Relaxed structures from a DFT study of these cases, among others:
- dicarbonyl(cyclopentadienyl)(ethyl)ruthenium adsorbed on a full inhibitor layer of (dimethylamino)trimethylsilane (bound by SiMe3(NMe2) + H* → SiC3H9* + C2H7N; 2.8 per nm²) on amorphous SiO2 with 4.1 OH per nm²
- the reaction O-H* + RuCpEt(CO)2 → O-RuEt(CO)2* + CpH (RuCpEt(CO)2 = dicarbonyl(cyclopentadienyl)(ethyl)ruthenium) at a full inhibitor layer of (dimethylamino)trimethylsilane (bound by SiMe3(NMe2) + H* → SiC3H9* + C2H7N; 2.8 per nm²) on amorphous SiO2 with 4.1 OH per nm²
- the reaction O-H* + RuCpEt(CO)2 → O-Ru(C5H5)(CO)2* + C2H6 (RuCpEt(CO)2 = dicarbonyl(cyclopentadienyl)(ethyl)ruthenium) at a full inhibitor layer of (dimethylamino)trimethylsilane (bound by SiMe3(NMe2) + H* → SiC3H9* + C2H7N; 2.8 per nm²) on amorphous SiO2 with 4.1 OH per nm²
- the reaction O-[C3H9Si]* + RuCpEt(CO)2 → O-Ru(C5H5)(CO)2* + [C3H9Si]Et (RuCpEt(CO)2 = dicarbonyl(cyclopentadienyl)(ethyl)ruthenium) at a full inhibitor layer of (dimethylamino)trimethylsilane (bound by SiMe3(NMe2) + H* → SiC3H9* + C2H7N; 2.8 per nm²) on amorphous SiO2 with 4.1 OH per nm²
- the reaction RuCpEt(CO)2 → Ru(C5H5)Et(CO)* + CO (RuCpEt(CO)2 = dicarbonyl(cyclopentadienyl)(ethyl)ruthenium) at a full inhibitor layer of (dimethylamino)trimethylsilane (bound by SiMe3(NMe2) + H* → SiC3H9* + C2H7N; 2.8 per nm²) on amorphous SiO2 with 4.1 OH per nm²
- dicarbonyl(cyclopentadienyl)(ethyl)ruthenium adsorbed on a full inhibitor layer of (dimethylamino)trimethylsilane (bound by SiMe3(NMe2) + H* → SiC3H9* + C2H7N; 2.8 per nm²), less one molecule per cell, on amorphous SiO2 with 4.1 OH per nm²
- the reaction O-H* + RuCpEt(CO)2 → O-RuEt(CO)2* + CpH (RuCpEt(CO)2 = dicarbonyl(cyclopentadienyl)(ethyl)ruthenium) at a full inhibitor layer of (dimethylamino)trimethylsilane (bound by SiMe3(NMe2) + H* → SiC3H9* + C2H7N; 2.8 per nm²), less one molecule per cell, on amorphous SiO2 with 4.1 OH per nm²
- the reaction RuCpEt(CO)2 → Ru(C5H5)Et(CO)* + CO (RuCpEt(CO)2 = dicarbonyl(cyclopentadienyl)(ethyl)ruthenium) at a full inhibitor layer of (dimethylamino)trimethylsilane (bound by SiMe3(NMe2) + H* → SiC3H9* + C2H7N; 2.8 per nm²), less one molecule per cell, on amorphous SiO2 with 4.1 OH per nm²

They can include metastable forms and reference structures, such as a clean host or a free molecule. Learned potentials proposed many of the starting structures, and made any amorphous part.

A slab (C12H44O60Si33), relaxed in r2SCAN+rVV10 with the first 34 atoms held:
149
Lattice="12.0481 0 0 -0.1842 12.0409 0 0 0 27.5" pbc="T T F"
H 6.495 8.504 6
H 1.397 2.37 6.221
H 5.891 4.253 6.189
H 11.44 11.547 6.235
O 0.269 11.591 6.618
O 0.771 2.226 6.933
O 8.161 3.645 7.092
H 10.633 4.226 7.212
Si 6.606 3.958 7.436
Si 6.571 8.685 7.449
Si 0.771 0.764 7.654
O 7.192 10.182 7.743
H 2.94 4.14 7.884
Si 9.444 3.98 8.027
O 5.941 2.668 8.148
O 7.549 7.546 8.092
O 5.076 8.57 8.086
O 2.237 0.405 8.21
O 6.488 5.182 8.481
O 9.145 0.083 8.704
O 11.695 0.874 8.784
O 9.067 5.368 8.81
O 3.884 10.753 8.875
O 9.703 2.679 8.951
Si 7.654 6.183 8.968
Si 7.948 10.878 9
Si 3.326 0.06 9.347
Si 10.2 1.178 9.301
Si 4.285 9.267 9.312
O 8.806 9.659 9.647
O 2.968 8.441 9.835
O 6.863 11.426 10.101
O 5.329 9.28 10.562
O 2.308 11.819 10.685
Si 3.01 4.296 9.329
O 3.024 5.892 9.46
O 4.47 1.162 9.66
Si 5.358 2.515 9.658
O 4.372 3.739 9.991
O 1.793 3.6 10.149
O 7.291 6.478 10.504
Si 2.859 7.02 10.571
O 6.541 2.632 10.764
O 10.344 1.101 10.907
Si 9.186 9.488 11.223
O 1.413 6.773 11.273
O 10.659 10.038 11.525
O 11.74 3.268 11.581
O 4.135 7.036 11.586
Si 1.308 3.309 11.67
O 9.015 7.968 11.727
Si 7.097 11.495 11.717
O 9.04 3.175 11.75
Si 10.448 2.364 11.934
Si 7.682 7.071 11.943
Si 4.993 8.392 11.92
Si 7.595 2.464 11.98
Si 1.988 0.287 12.125
O 7.915 0.884 12.077
O 8.159 10.362 12.098
O 1.978 1.921 12.213
O 0.296 11.846 12.363
O 6.42 7.932 12.527
O 1.74 4.565 12.641
Si 1.197 6.103 12.738
O 5.861 11.299 12.747
Si 11.377 10.654 12.834
O 8.033 5.873 12.949
O 4.026 9.251 12.886
O 2.719 11.592 13.244
O 10.706 1.843 13.434
O 7.036 2.885 13.443
O 11.742 6.071 13.358
O 0.213 9.408 13.387
O 1.937 7.195 13.703
Si 3.369 10.279 13.947
O 10.333 11.311 13.908
Si 1.141 8.483 14.341
Si 5.904 11.393 14.393
Si 10.196 0.765 14.526
O 9.246 4.196 14.541
Si 8.58 5.676 14.455
O 6.096 0.899 14.831
O 8.657 1.16 14.847
Si 7.275 2.014 14.817
O 9.713 6.787 14.838
Si 11.3 6.484 14.882
O 2.303 9.467 14.869
H 1.958 1.116 15.017
H 4.239 3.447 14.976
O 7.109 10.553 15.025
O 4.504 10.8 14.95
H 9.99 4.089 15.144
H 4.758 5.105 15.247
H 6.561 5.468 15.341
O 0.093 7.796 15.381
O 7.378 5.948 15.504
H 1.29 2.624 15.637
C 4.476 4.177 15.755
O 10.967 0.919 15.926
C 1.642 1.629 15.928
O 11.59 5.268 15.905
H 9.475 8.822 15.976
H 0.138 10.373 16.028
O 7.043 2.935 16.116
H 3.543 4.399 16.282
H 6.418 7.855 16.392
H 9.842 10.491 16.412
H 2.531 1.751 16.548
Si 7.44 10.094 16.596
C 9.226 9.628 16.665
Si 0.303 0.681 16.804
C 0.467 10.899 16.923
Si 5.708 3.451 16.967
H 5.252 9.04 17.01
C 6.292 8.708 17.06
H 1.53 10.698 17.063
H 4.611 1.227 17.187
H 10.215 2.953 17.303
H 7.913 0.375 17.462
H 9.117 4.317 17.494
Si 11.421 5.138 17.567
H 1.473 3.811 17.737
H 9.498 9.316 17.675
C 7.145 11.534 17.74
C 10.065 3.893 17.838
H 6.779 5.538 17.819
H -0.078 10.464 17.763
H 6.091 11.812 17.755
C 4.879 2.044 17.86
H 9.883 7.037 17.899
H 1.735 5.531 18.043
H 11.558 7.579 18.049
H 6.489 8.366 18.08
C 1.056 4.693 18.225
C 6.269 4.676 18.248
H 3.965 2.411 18.339
C 10.87 6.764 18.281
C 0.037 1.252 18.557
H 5.524 1.646 18.644
H -0.036 2.327 18.693
H 5.406 5.037 18.814
H 7.423 11.255 18.761
H 9.946 3.653 18.898
H 11.175 0.796 18.958
H 6.947 4.193 18.957
H 0.875 0.893 19.162
H 1.039 4.509 19.302
H 10.791 6.684 19.369

A slab (C21H54O62RuSi33), relaxed in r2SCAN+rVV10 with the first 34 atoms held:
171
Lattice="12.0481 0 0 -0.1842 12.0409 0 0 0 30" pbc="T T F"
H 6.495 8.504 6
H 1.397 2.37 6.221
H 5.891 4.253 6.189
H 11.44 11.547 6.235
O 0.269 11.591 6.618
O 0.771 2.226 6.933
O 8.161 3.645 7.092
H 10.633 4.226 7.212
Si 6.606 3.958 7.436
Si 6.571 8.685 7.449
Si 0.771 0.764 7.654
O 7.192 10.182 7.744
H 2.94 4.14 7.884
Si 9.444 3.98 8.027
O 5.941 2.668 8.148
O 7.549 7.546 8.092
O 5.076 8.57 8.086
O 2.237 0.405 8.21
O 6.488 5.182 8.481
O 9.145 0.083 8.704
O 11.695 0.874 8.784
O 9.067 5.368 8.81
O 3.884 10.753 8.875
O 9.703 2.679 8.951
Si 7.654 6.183 8.968
Si 7.948 10.878 9.001
Si 3.326 0.06 9.346
Si 10.2 1.178 9.301
Si 4.285 9.267 9.312
O 8.806 9.659 9.647
O 2.968 8.441 9.835
O 6.863 11.426 10.101
O 5.329 9.28 10.562
O 2.308 11.819 10.685
Si 3.022 4.308 9.318
O 3.057 5.905 9.425
O 4.469 1.164 9.663
Si 5.357 2.519 9.657
O 4.376 3.745 9.99
O 1.801 3.623 10.131
Si 2.831 7.012 10.547
O 7.352 6.435 10.55
O 6.54 2.654 10.757
O 10.327 1.125 10.914
O 1.353 6.725 11.172
Si 9.195 9.463 11.214
O 10.686 10.017 11.437
O 11.734 3.306 11.504
Si 1.3 3.337 11.645
O 4.097 7.03 11.583
Si 7.116 11.483 11.709
O 9.022 3.197 11.775
O 8.996 7.967 11.775
Si 10.45 2.415 11.911
Si 4.958 8.394 11.902
Si 7.574 2.48 11.986
Si 7.664 7.054 12.023
Si 2.006 0.321 12.117
O 7.87 0.894 12.073
O 8.211 10.384 12.091
O 1.979 1.954 12.198
O 0.313 11.877 12.301
O 6.381 7.959 12.518
O 1.708 4.595 12.623
Si 1.107 6.12 12.668
Si 11.369 10.696 12.731
O 5.89 11.188 12.728
O 3.956 9.256 12.832
O 7.901 5.996 13.204
O 11.681 6.044 13.344
O 2.735 11.64 13.254
O 10.768 1.956 13.423
O 6.996 2.883 13.448
O 0.152 9.474 13.376
O 1.848 7.283 13.538
O 10.29 11.412 13.709
Si 3.345 10.281 13.917
H 4.088 6.546 13.952
Si 1.075 8.511 14.285
Si 10.238 0.817 14.431
Si 5.921 11.335 14.361
O 6.076 0.855 14.702
O 8.682 1.14 14.718
Si 7.276 1.948 14.761
Si 8.331 5.821 14.795
O 2.246 9.495 14.822
O 8.881 4.271 14.892
H 5.06 5.457 14.893
Si 11.26 6.443 14.89
O 9.692 6.759 14.942
H 9.675 9.095 14.909
O 4.539 10.702 14.914
C 4.361 6.291 14.985
O 7.17 10.611 15.059
H 1.961 1.032 15.16
H 5.751 8.067 15.197
O 0.066 7.789 15.32
H 2.451 5.204 15.6
C 4.942 7.501 15.634
H 1.361 2.585 15.741
H 4.2 2.96 15.728
O 10.991 0.827 15.848
H 8.77 3.93 15.785
C 3.12 6.035 15.777
C 9.77 9.64 15.845
H 10.571 10.359 15.754
O 11.698 5.297 15.942
O 7.275 6.185 15.905
C 1.637 1.574 16.053
O 7.11 2.589 16.232
H 0.752 10.376 16.301
Si 8.159 10.355 16.351
H 4.864 4.374 16.539
C 4.097 7.923 16.623
H 10.066 8.917 16.607
H 2.499 1.642 16.715
C 4.501 3.363 16.699
C 2.968 6.993 16.708
H 7.465 8.129 16.686
H 4.465 0.381 16.797
Si 0.235 0.679 16.87
H 4.121 8.893 17.091
H 8.682 0.696 17.175
C 0.539 10.952 17.195
H 9.971 3.181 17.308
H 3.624 3.414 17.342
C 7.331 9.012 17.343
Si 5.89 2.34 17.353
H 2.147 7.101 17.402
H 6.303 9.324 17.525
H 5.778 11.847 17.515
C 5.219 0.601 17.553
H 9.039 4.671 17.562
Si 11.442 5.182 17.58
C 8.393 11.737 17.589
Ru 6.134 6.903 17.729
H 11.838 10.417 17.781
H 1.464 10.976 17.784
H 1.272 3.577 17.861
C 9.934 4.12 17.865
H 10.153 7.263 17.919
H 11.881 7.594 18.065
H 9.334 11.496 18.095
H 1.75 5.2 18.332
C 11.098 6.87 18.302
H 7.887 8.925 18.274
C 0.93 4.483 18.361
H 7.616 11.746 18.352
H 4.74 0.55 18.538
C 5.006 5.696 18.481
C 11.856 1.317 18.569
H 11.472 2.329 18.613
H 7.104 3.82 18.938
H 9.807 3.876 18.923
C 7.42 6.359 18.927
H 4.342 9.728 18.885
H 11.124 0.659 19.042
C 6.635 2.839 18.982
O 4.292 5.071 19.135
H 0.715 1.281 19.181
H 7.413 2.12 19.256
H 3.346 8.314 19.256
H 0.749 4.234 19.41
H 11.006 6.8 19.389
C 5.487 7.976 19.534
C 4.25 8.857 19.538
O 8.182 6.099 19.745
H 5.888 2.849 19.778
H 6.359 8.581 19.793
H 5.383 7.242 20.336
H 4.092 9.243 20.551

A slab (C16H48O62RuSi33), relaxed in r2SCAN+rVV10 with the first 34 atoms held:
160
Lattice="12.0481 0 0 -0.1842 12.0409 0 0 0 30" pbc="T T F"
H 6.495 8.504 6
H 1.397 2.37 6.221
H 5.891 4.253 6.189
H 11.44 11.547 6.235
O 0.269 11.591 6.618
O 0.771 2.226 6.933
O 8.161 3.645 7.092
H 10.633 4.226 7.212
Si 6.606 3.958 7.436
Si 6.571 8.685 7.449
Si 0.771 0.764 7.654
O 7.192 10.182 7.744
H 2.94 4.14 7.884
Si 9.444 3.98 8.027
O 5.941 2.668 8.148
O 7.549 7.546 8.092
O 5.076 8.57 8.086
O 2.237 0.405 8.21
O 6.488 5.182 8.481
O 9.145 0.083 8.704
O 11.695 0.874 8.784
O 9.067 5.368 8.81
O 3.884 10.753 8.875
O 9.703 2.679 8.951
Si 7.654 6.183 8.968
Si 7.948 10.878 9.001
Si 3.326 0.06 9.346
Si 10.2 1.178 9.301
Si 4.285 9.267 9.312
O 8.806 9.659 9.647
O 2.968 8.441 9.835
O 6.863 11.426 10.101
O 5.329 9.28 10.562
O 2.308 11.819 10.685
Si 2.998 4.314 9.327
O 2.945 5.904 9.485
O 4.457 1.178 9.665
Si 5.343 2.534 9.652
O 4.375 3.775 9.973
O 1.81 3.583 10.148
O 7.346 6.447 10.543
Si 2.814 7.034 10.604
O 6.525 2.669 10.756
O 10.322 1.105 10.909
Si 9.231 9.477 11.208
O 1.376 6.806 11.343
O 11.73 3.294 11.485
O 10.724 10.009 11.46
O 4.12 7.028 11.583
O 9.027 3.2 11.728
Si 1.294 3.325 11.661
O 9.011 7.98 11.749
Si 7.136 11.475 11.703
Si 10.446 2.408 11.881
Si 4.963 8.397 11.904
Si 7.583 2.488 11.958
Si 7.664 7.094 11.998
Si 2.03 0.31 12.135
O 7.853 0.9 12.067
O 8.273 10.423 12.084
O 1.973 1.943 12.223
O 0.347 11.845 12.347
O 6.401 8.007 12.506
O 1.666 4.577 12.655
O 5.932 11.122 12.727
Si 1.124 6.113 12.807
O 3.936 9.252 12.813
Si 11.414 10.652 12.772
O 7.902 6.042 13.181
O 2.78 11.647 13.274
O 10.746 1.94 13.387
O 7.065 2.892 13.441
O 0.216 9.41 13.366
O 11.685 6.071 13.488
O 1.897 7.187 13.766
O 10.362 11.368 13.792
Si 3.376 10.272 13.925
Si 10.269 0.812 14.43
Si 1.11 8.498 14.363
Si 5.983 11.27 14.356
O 6.113 0.803 14.658
O 8.706 1.105 14.727
Si 7.298 1.898 14.712
H 4.563 3.368 14.845
Si 8.23 6.054 14.793
O 2.289 9.492 14.849
O 9.614 6.964 14.923
O 4.602 10.639 14.913
Si 11.177 6.562 14.985
H 1.722 2.263 15.073
O 7.257 10.598 15.069
O 8.727 4.558 15.185
O 0.042 7.875 15.41
H 5.276 4.83 15.508
H 9.924 9.157 15.623
O 7.037 6.586 15.721
H 1.455 11.451 15.693
O 11.031 0.969 15.825
C 4.687 3.947 15.768
H 8.146 4.059 15.777
H 0.678 3.453 15.855
C 1.298 2.572 16.033
O 7.071 2.639 16.127
H 3.692 4.255 16.081
O 11.454 5.459 16.127
H 10.566 10.741 16.069
H 4.033 1.009 16.197
C 9.847 9.979 16.332
H 4.126 8.921 16.54
Si 8.101 10.528 16.492
H 2.13 2.864 16.675
C 1.137 11.651 16.714
Si 0.326 1.171 16.767
Si 5.603 2.806 16.93
H 7.641 8.257 16.871
C 4.55 1.274 17.118
H 3.073 7.601 17.053
H 0.577 10.779 17.062
H 8.69 0.837 17.262
H 6.195 9.327 17.261
H 10.124 9.59 17.316
H 2.042 11.735 17.319
C 3.624 8.478 17.403
C 7.256 9.136 17.414
H 5.083 0.39 17.47
H 9.719 3.349 17.479
Ru 6.083 6.968 17.555
C 7.956 12.006 17.612
H 2.878 9.218 17.721
H 7.107 0.258 17.792
H 8.757 4.779 17.832
Si 11.115 5.412 17.754
H 9.698 7.436 17.824
H 3.794 1.512 17.875
C 4.84 5.723 18.001
C 9.686 4.26 18.079
H 11.373 7.848 18.211
H 1.026 3.974 18.35
O 3.952 5.134 18.44
C 10.592 7.099 18.354
C 11.822 1.412 18.529
H 1.392 5.689 18.489
C 4.583 8.146 18.523
H 7.529 9.155 18.466
H 8.382 11.706 18.575
H 11.218 2.299 18.702
C 6.187 3.193 18.659
H 6.801 4.087 18.745
C 0.619 4.935 18.658
H 11.24 0.54 18.84
H 6.827 2.348 18.936
H 5.06 9.035 18.938
H 9.638 3.984 19.136
H 0.649 1.469 19.183
C 6.758 6.708 19.196
H 4.085 7.63 19.343
H 5.375 3.249 19.383
H 10.349 7.051 19.419
H 0.429 4.891 19.734
O 7.216 6.542 20.242

A slab (C18H46O62RuSi32), relaxed in r2SCAN+rVV10 with the first 34 atoms held:
159
Lattice="12.0481 0 0 -0.1842 12.0409 0 0 0 30" pbc="T T F"
H 6.495 8.504 6
H 1.397 2.37 6.221
H 5.891 4.253 6.189
H 11.44 11.547 6.236
O 0.269 11.591 6.618
O 0.771 2.226 6.933
O 8.161 3.645 7.092
H 10.633 4.226 7.212
Si 6.606 3.958 7.436
Si 6.571 8.685 7.449
Si 0.771 0.764 7.654
O 7.192 10.182 7.744
H 2.94 4.14 7.884
Si 9.444 3.98 8.027
O 5.941 2.668 8.148
O 7.549 7.546 8.092
O 5.076 8.57 8.086
O 2.237 0.405 8.21
O 6.488 5.182 8.481
O 9.145 0.083 8.704
O 11.695 0.874 8.784
O 9.067 5.368 8.81
O 3.884 10.753 8.875
O 9.703 2.679 8.951
Si 7.654 6.183 8.968
Si 7.948 10.878 9.001
Si 3.326 0.06 9.346
Si 10.2 1.178 9.301
Si 4.285 9.267 9.312
O 8.806 9.659 9.647
O 2.968 8.441 9.835
O 6.863 11.426 10.101
O 5.329 9.28 10.562
O 2.308 11.819 10.685
Si 3.015 4.301 9.326
O 3.051 5.897 9.443
O 4.472 1.16 9.661
Si 5.357 2.514 9.657
O 4.374 3.738 9.992
O 1.797 3.618 10.15
O 7.286 6.453 10.515
Si 2.866 7.016 10.561
O 6.541 2.639 10.761
O 10.333 1.098 10.907
O 1.417 6.767 11.243
Si 9.208 9.477 11.213
O 11.734 3.271 11.547
O 10.689 10.009 11.506
O 4.141 7.035 11.58
Si 1.301 3.321 11.667
O 9.003 7.959 11.704
Si 7.111 11.476 11.721
O 9.038 3.186 11.753
Si 10.448 2.372 11.916
Si 7.666 7.077 11.943
Si 4.971 8.404 11.918
Si 7.596 2.462 11.971
Si 1.992 0.292 12.13
O 7.898 0.879 12.068
O 8.199 10.366 12.093
O 1.967 1.927 12.203
O 0.305 11.832 12.362
O 6.409 7.965 12.531
O 1.705 4.578 12.642
Si 1.179 6.126 12.718
Si 11.381 10.64 12.825
O 5.914 11.221 12.787
O 3.988 9.255 12.873
O 7.972 5.948 13.048
O 11.712 6.156 13.289
O 2.729 11.613 13.259
O 10.695 1.875 13.421
O 7.061 2.867 13.447
O 0.194 9.399 13.411
O 1.944 7.211 13.673
O 10.311 11.315 13.856
Si 3.351 10.28 13.955
Si 1.136 8.472 14.349
Si 5.925 11.322 14.434
Si 10.213 0.763 14.494
Si 8.341 6.16 14.621
O 9.703 7.042 14.702
O 6.082 0.846 14.826
O 8.66 1.131 14.807
Si 7.259 1.942 14.784
Si 11.229 6.539 14.817
H 6.642 7.571 14.84
H 4.235 3.623 14.944
O 2.279 9.48 14.884
H 1.929 1.756 15.033
H 5.197 5.107 15.039
O 4.515 10.732 14.958
O 7.115 10.519 15.147
H 0.929 3.174 15.402
O 8.732 4.795 15.382
O 7.114 6.915 15.364
O 0.131 7.743 15.395
C 4.654 4.366 15.629
H 8.07 4.146 15.704
C 1.444 2.314 15.839
O 11.391 5.271 15.807
O 11.013 0.89 15.861
H 10.562 4.771 15.89
O 7.075 2.905 16.07
H 3.817 4.876 16.115
H 9.96 10.149 16.249
H 9.258 8.543 16.429
H 2.234 2.702 16.487
H 1.213 11.123 16.453
Si 0.269 1.253 16.815
C 9.238 9.559 16.819
Si 7.551 10.311 16.761
Si 5.752 3.571 16.899
H 4.515 1.431 17.148
H 1.086 5.939 17.146
H 2.965 7.878 17.061
H 6.168 8.265 17.133
H 8.596 0.545 17.332
C 0.865 11.687 17.322
H 6.841 0.462 17.535
H 6.953 5.637 17.565
C 6.257 9.253 17.586
H 5.278 9.741 17.558
C 7.587 11.947 17.652
C 4.837 2.236 17.814
C 2.86 7.119 17.822
C 1.887 6.085 17.853
H 11.843 8.208 17.933
H 9.584 9.529 17.856
H 0.159 11.056 17.869
H 11.317 3.178 18.02
H 1.727 11.852 17.973
C 6.528 4.773 18.08
C 11.658 2.175 18.291
H 3.941 2.673 18.266
H 11.123 5.823 18.475
H 9.766 6.944 18.516
H 5.431 1.803 18.621
H 6.529 9.114 18.637
H 10.816 1.642 18.74
H 7.322 4.287 18.653
H 7.713 11.75 18.721
H 5.782 5.143 18.786
C 2.108 5.298 19.011
C 10.721 6.693 18.999
C 3.706 6.955 18.968
C 11.675 7.875 18.959
H 0.378 2.278 19.062
H 4.547 7.581 19.221
H 1.528 4.438 19.311
H 11.25 8.716 19.51
C 3.245 5.837 19.7
Ru 1.595 7.421 19.709
H 10.495 6.386 20.023
C 1.793 9.216 20.089
O 1.943 10.333 20.33
H 3.669 5.458 20.617
C 0.808 7.147 21.358
O 0.331 6.961 22.39

A slab (C18H46O62RuSi32), relaxed in r2SCAN+rVV10 with the first 34 atoms held:
159
Lattice="12.0481 0 0 -0.1842 12.0409 0 0 0 30" pbc="T T F"
H 6.495 8.504 6
H 1.397 2.37 6.221
H 5.891 4.253 6.189
H 11.44 11.547 6.236
O 0.269 11.591 6.618
O 0.771 2.226 6.933
O 8.161 3.645 7.092
H 10.633 4.226 7.212
Si 6.606 3.958 7.436
Si 6.571 8.685 7.449
Si 0.771 0.764 7.654
O 7.192 10.182 7.744
H 2.94 4.14 7.884
Si 9.444 3.98 8.027
O 5.941 2.668 8.148
O 7.549 7.546 8.092
O 5.076 8.57 8.086
O 2.237 0.405 8.21
O 6.488 5.182 8.481
O 9.145 0.083 8.704
O 11.695 0.874 8.784
O 9.067 5.368 8.81
O 3.884 10.753 8.875
O 9.703 2.679 8.951
Si 7.654 6.183 8.968
Si 7.948 10.878 9.001
Si 3.326 0.06 9.346
Si 10.2 1.178 9.301
Si 4.285 9.267 9.312
O 8.806 9.659 9.647
O 2.968 8.441 9.835
O 6.863 11.426 10.101
O 5.329 9.28 10.562
O 2.308 11.819 10.685
Si 3.014 4.303 9.327
O 3.043 5.899 9.452
O 4.472 1.16 9.661
Si 5.357 2.515 9.657
O 4.373 3.739 9.991
O 1.795 3.622 10.151
O 7.283 6.456 10.513
Si 2.864 7.019 10.569
O 6.541 2.637 10.763
O 10.334 1.096 10.907
Si 9.211 9.477 11.212
O 1.419 6.779 11.261
O 10.69 10.015 11.502
O 11.736 3.27 11.553
O 4.142 7.037 11.584
O 9.04 3.181 11.749
Si 1.303 3.327 11.669
O 9.005 7.958 11.702
Si 7.113 11.471 11.72
Si 10.45 2.369 11.918
Si 7.665 7.079 11.94
Si 4.97 8.408 11.92
Si 7.6 2.458 11.97
Si 1.994 0.297 12.128
O 7.897 0.875 12.072
O 8.203 10.365 12.093
O 1.974 1.932 12.199
O 0.307 11.841 12.365
O 6.41 7.97 12.53
O 1.703 4.584 12.647
Si 1.176 6.133 12.734
Si 11.386 10.641 12.823
O 5.915 11.206 12.784
O 3.982 9.255 12.876
O 7.965 5.944 13.039
O 11.708 6.154 13.303
O 2.737 11.624 13.256
O 10.693 1.873 13.426
O 7.075 2.864 13.449
O 0.205 9.4 13.394
O 1.937 7.212 13.699
O 10.316 11.312 13.858
Si 3.346 10.286 13.955
Si 1.128 8.481 14.363
Si 5.93 11.31 14.43
Si 10.221 0.758 14.501
H 4.307 3.472 14.638
Si 8.319 6.168 14.615
H 5.248 4.965 14.745
O 9.682 7.046 14.695
O 6.094 0.836 14.811
O 8.672 1.132 14.829
Si 7.268 1.936 14.784
Si 11.213 6.552 14.826
H 6.645 7.608 14.805
H 1.859 1.748 14.895
O 2.265 9.503 14.885
O 4.516 10.731 14.956
O 7.117 10.507 15.148
H 0.887 3.198 15.202
C 4.649 4.255 15.321
O 7.083 6.932 15.334
O 8.692 4.808 15.395
O 0.091 7.776 15.389
C 1.414 2.367 15.677
H 8.027 4.161 15.716
H 3.762 4.787 15.674
O 11.353 5.288 15.824
O 11.036 0.874 15.864
H 10.523 4.785 15.87
O 7.045 2.899 16.067
H 2.237 2.785 16.26
H 9.279 8.59 16.375
H 9.961 10.215 16.391
Si 5.626 3.549 16.741
H 1.314 11.28 16.653
Si 0.272 1.392 16.773
H 3.768 7.169 16.754
Si 7.521 10.295 16.772
C 9.22 9.563 16.859
H 4.398 1.396 16.953
H 1.958 5.183 17.053
H 6.202 8.213 17.146
C 2.847 7.216 17.316
H 8.524 0.543 17.356
H 5.231 9.669 17.429
H 6.769 0.432 17.537
H 6.763 5.637 17.455
C 1.906 6.173 17.479
C 0.925 11.916 17.453
C 4.682 2.212 17.622
C 6.22 9.221 17.559
C 7.522 11.931 17.665
H 11.167 3.349 17.761
C 6.201 4.837 17.938
H 9.502 9.439 17.909
H 3.769 2.639 18.049
C 2.358 8.359 18.032
H 0.227 11.318 18.044
H 1.948 0.15 18.099
C 11.656 2.452 18.149
H 2.836 9.325 18.087
C 0.833 6.656 18.294
H 5.333 5.293 18.423
H 5.255 1.801 18.456
H -0.053 6.104 18.562
C 1.116 8.01 18.613
H 6.406 9.134 18.632
H 6.823 4.396 18.721
H 7.637 11.735 18.736
H 10.931 1.907 18.758
H 0.417 2.778 18.809
H 0.508 8.652 19.232
Ru 2.732 6.677 19.548
C 2.891 4.946 20.168
C 4.412 7.116 20.195
O 2.98 3.839 20.484
O 5.466 7.394 20.57
H 0.873 7.009 21.401
C 1.927 7.292 21.448
H 1.981 8.384 21.442
C 2.562 6.745 22.711
H 2.505 5.656 22.758
H 3.615 7.021 22.793
H 2.056 7.135 23.602
